Relaxed crystal structures

Ce3Ga5O12 (Ia-3d), relaxed in r2SCAN:
{"group": "Ia-3d", "cell": {"a": 12.59}, "sites": [["Ce", "24c", 0.125, 0, 0.25], ["Ga", "16a", 0, 0, 0], ["Ga", "24d", 0.375, 0, 0.25], ["O", "96h", 0.0307, 0.0506, 0.6481]]}

Y3Ga3Ti2O12 (Ia-3d), relaxed in r2SCAN:
{"group": "Ia-3d", "cell": {"a": 12.396}, "sites": [["Y", "24c", 0.125, 0, 0.25], ["Ti", "16a", 0, 0, 0], ["Ga", "24d", 0.375, 0, 0.25], ["O", "96h", 0.0281, 0.0576, 0.6528]]}

Y3Ga3V2O12 (Ia-3d), relaxed in r2SCAN:
{"group": "Ia-3d", "cell": {"a": 12.333}, "sites": [["Y", "24c", 0.125, 0, 0.25], ["V", "16a", 0, 0, 0], ["Ga", "24d", 0.375, 0, 0.25], ["O", "96h", 0.0278, 0.0567, 0.6515]]}

Y3Ga3Mo2O12 (Ia-3d), relaxed in r2SCAN:
{"group": "Ia-3d", "cell": {"a": 12.499}, "sites": [["Y", "24c", 0.125, 0, 0.25], ["Mo", "16a", 0, 0, 0], ["Ga", "24d", 0.375, 0, 0.25], ["O", "96h", 0.028, 0.0602, 0.6558]]}

La3Ga3Mo2O12 (Ia-3d), relaxed in r2SCAN:
{"group": "Ia-3d", "cell": {"a": 12.873}, "sites": [["La", "24c", 0.125, 0, 0.25], ["Mo", "16a", 0, 0, 0], ["Ga", "24d", 0.375, 0, 0.25], ["O", "96h", 0.0323, 0.0542, 0.6533]]}

La3Ga3Mo2O12 (Ia-3d), relaxed in HSE06:
{"group": "Ia-3d", "cell": {"a": 12.855}, "sites": [["La", "24c", 0.125, 0, 0.25], ["Mo", "16a", 0, 0, 0], ["Ga", "24d", 0.375, 0, 0.25], ["O", "96h", 0.0317, 0.0538, 0.6533]]}

Ga5Pu3O12 (Ia-3d), relaxed in r2SCAN:
{"group": "Ia-3d", "cell": {"a": 12.52}, "sites": [["Pu", "24c", 0.125, 0, 0.25], ["Ga", "16a", 0, 0, 0], ["Ga", "24d", 0.375, 0, 0.25], ["O", "96h", 0.0302, 0.0519, 0.6485]]}

Ca3Ga2V3O12 (Ia-3d), relaxed in r2SCAN:
{"group": "Ia-3d", "cell": {"a": 12.359}, "sites": [["Ca", "24c", 0.125, 0, 0.25], ["Ga", "16a", 0, 0, 0], ["V", "24d", 0.375, 0, 0.25], ["O", "96h", 0.0317, 0.0493, 0.6504]]}

Sr3Ga2V3O12 (Ia-3d), relaxed in r2SCAN:
{"group": "Ia-3d", "cell": {"a": 12.667}, "sites": [["Sr", "24c", 0.125, 0, 0.25], ["Ga", "16a", 0, 0, 0], ["V", "24d", 0.375, 0, 0.25], ["O", "96h", 0.0353, 0.0445, 0.649]]}

La3Ga3V2O12 (Ia-3d), relaxed in r2SCAN:
{"group": "Ia-3d", "cell": {"a": 12.708}, "sites": [["La", "24c", 0.125, 0, 0.25], ["V", "16a", 0, 0, 0], ["Ga", "24d", 0.375, 0, 0.25], ["O", "96h", 0.0317, 0.0509, 0.6491]]}

La3Ga3Mo2O12 (P1), relaxed in r2SCAN:
{"group": "P1", "cell": {"a": 5.675, "b": 5.508, "c": 7.864, "alpha": 88.2, "beta": 89.86, "gamma": 89.2}, "sites": [["La", "1a", 0.99, 0.04, 0.25], ["La", "1a", -0.0057, 0.9992, 0.7562], ["La", "1a", 0.5024, 0.547, 0.2555], ["Ga", "1a", 0.4677, 0.5943, 0.7586], ["Mo", "1a", 0.4945, 0.0411, -0.0088], ["Mo", "1a", -0.0054, 0.5099, 0.5087], ["Ga", "1a", -0.0107, 0.5167, -0.0001], ["Ga", "1a", 0.4958, 0.023, 0.5025], ["O", "1a", 0.0768, 0.5268, 0.2524], ["O", "1a", 0.9239, 0.5138, 0.7504], ["O", "1a", 0.4215, 1.0023, 0.2554], ["O", "1a", 0.574, -0.042, 0.7408], ["O", "1a", 0.7251, 0.3055, 0.0674], ["O", "1a", 0.2816, 0.728, 0.5556], ["O", "1a", 0.1701, 0.218, 0.9812], ["O", "1a", 0.769, 0.7829, 0.4548], ["O", "1a", 0.2765, 0.7291, 0.951], ["O", "1a", 0.7213, 0.2758, 0.4542], ["O", "1a", 0.7899, 0.8052, 0.0349], ["O", "1a", 0.2054, 0.2171, 0.5254]]}

La3Ga3Mo2O12 (P1), relaxed in r2SCAN:
{"group": "P1", "cell": {"a": 5.659, "b": 5.872, "c": 9.338, "alpha": 102.56, "beta": 91.67, "gamma": 117.84}, "sites": [["La", "1a", 0, 0, 0], ["La", "1a", 0.1179, 0.2003, 0.4209], ["La", "1a", 0.4069, 0.7695, 0.2167], ["Ga", "1a", 0.2704, 0.6287, 0.8675], ["Ga", "1a", 0.4744, 0.8307, 0.5921], ["Ga", "1a", 0.6658, 0.4215, 0.6892], ["Mo", "1a", 0.6964, 0.3783, 0.0833], ["Mo", "1a", 0.781, 0.5178, 0.347], ["O", "1a", 0.0018, 0.6879, 0.7723], ["O", "1a", 0.0415, 0.4231, 0.9883], ["O", "1a", 0.1759, 0.6579, 0.4454], ["O", "1a", 0.3855, 0.3473, 0.2223], ["O", "1a", 0.403, 0.5451, 0.6871], ["O", "1a", 0.4127, 0.9714, 0.0031], ["O", "1a", 0.5698, 0.5912, 0.9779], ["O", "1a", 0.5777, 0.1167, 0.7427], ["O", "1a", 0.5865, 0.2706, 0.4796], ["O", "1a", 0.7246, 0.8309, 0.4651], ["O", "1a", 0.8258, 0.1912, 0.2241], ["O", "1a", 0.9832, 0.7933, 0.2135]]}

La3Ga5O12 (P1), relaxed in r2SCAN:
{"group": "P1", "cell": {"a": 5.49, "b": 5.439, "c": 9.412, "alpha": 94.05, "beta": 94.99, "gamma": 118.9}, "sites": [["La", "1a", 0, 0, 0], ["La", "1a", 0.1216, 0.1633, 0.4516], ["La", "1a", 0.3836, 0.7433, 0.2343], ["Ga", "1a", 0.3045, 0.671, 0.8665], ["Ga", "1a", 0.485, 0.8441, 0.5947], ["Ga", "1a", 0.6495, 0.4019, 0.7494], ["Ga", "1a", 0.7027, 0.3703, 0.0955], ["Ga", "1a", 0.7638, 0.4815, 0.3904], ["O", "1a", 0.0046, 0.7213, 0.7843], ["O", "1a", 0.0443, 0.4462, 1.0103], ["O", "1a", 0.1622, 0.7174, 0.4612], ["O", "1a", 0.3994, 0.2997, 0.2518], ["O", "1a", 0.3492, 0.4845, 0.6853], ["O", "1a", 0.454, 0.9779, 0.0279], ["O", "1a", 0.5461, 0.5047, 0.9422], ["O", "1a", 0.6075, 0.0358, 0.7776], ["O", "1a", 0.6238, 0.2477, 0.5406], ["O", "1a", 0.6824, 0.7673, 0.4647], ["O", "1a", 0.8482, 0.2418, 0.2667], ["O", "1a", 0.8912, 0.7412, 0.2073]]}
